Na4SbI (I4/mmm)

This crystal was derived from Na4BiBr (I4/mmm; itself a randomly generated crystal) by replacing Br by I, then replacing Bi by Sb.

VASP relaxed the cell in PBE, with PBE PAW potentials (Na_pv, Sb, I), a 450 eV cutoff, Gaussian smearing of 0.02 eV. That geometry also served for the hybrid HSEsol (VASP). A copy was also relaxed with the machine-learned potential MACE-MPA-0 and LAK (VASP).

Computing times, on virtual CPUs of a shared server
Method | k-points | One run
PBE (VASP) | 5×5×5 | 55 s on 1 CPU
LAK (VASP) | 5×5×5 | 2.9 min on 2 CPUs
HSEsol (VASP) | 3×3×3 | 5.3 min on 1 CPU
MACE-MPA-0 | n/a | under 1 s on 1 CPU
One run is the wall time to compute the 6-atom cell from scratch, at fixed geometry with those k-points, plus any analysis of its bands, orbitals and charges, which differs between methods.

Spin-orbit coupling is left out of the properties listed below, though the crystal holds I. The formation energy's elemental references include the I2 molecule.

data_Na4SbI
_symmetry_space_group_name_H-M 'I4/mmm'
_symmetry_Int_Tables_number 139
_cell_length_a 7.074
_cell_length_b 7.074
_cell_length_c 8.432
_cell_angle_alpha 90
_cell_angle_beta 90
_cell_angle_gamma 90
loop_
_atom_site_label
_atom_site_fract_x
_atom_site_fract_y
_atom_site_fract_z
Na1 0.25 0.25 0.25
I1 0 0 0
Sb1 0 0 0.5

Property | Method and value
Band gap (eV) | PBE gives 0.02, HSEsol gives 0.51, LAK gives 0.57
Formation energy (eV/atom) | PBE gives −0.577, MACE-MPA-0 gives −0.557, LAK gives −0.669
Volume per atom (Å³) | PBE gives 35.16, MACE-MPA-0 gives 35.80, LAK gives 34.93
Bulk modulus (GPa) | PBE gives 15, MACE-MPA-0 gives 15
Shear modulus (GPa) | PBE gives 8, MACE-MPA-0 gives 8
Debye temperature from elasticity (K) | PBE gives 179, MACE-MPA-0 gives 179
Highest TO phonon at Γ (cm⁻¹) | PBE gives 177, MACE-MPA-0 gives 177

The PBE gap is so narrow that the bands may be crossed or inverted.

At 0 K, PBE finds no imaginary vibration at the zone centre, though LAK finds almost no stiffness against one strain.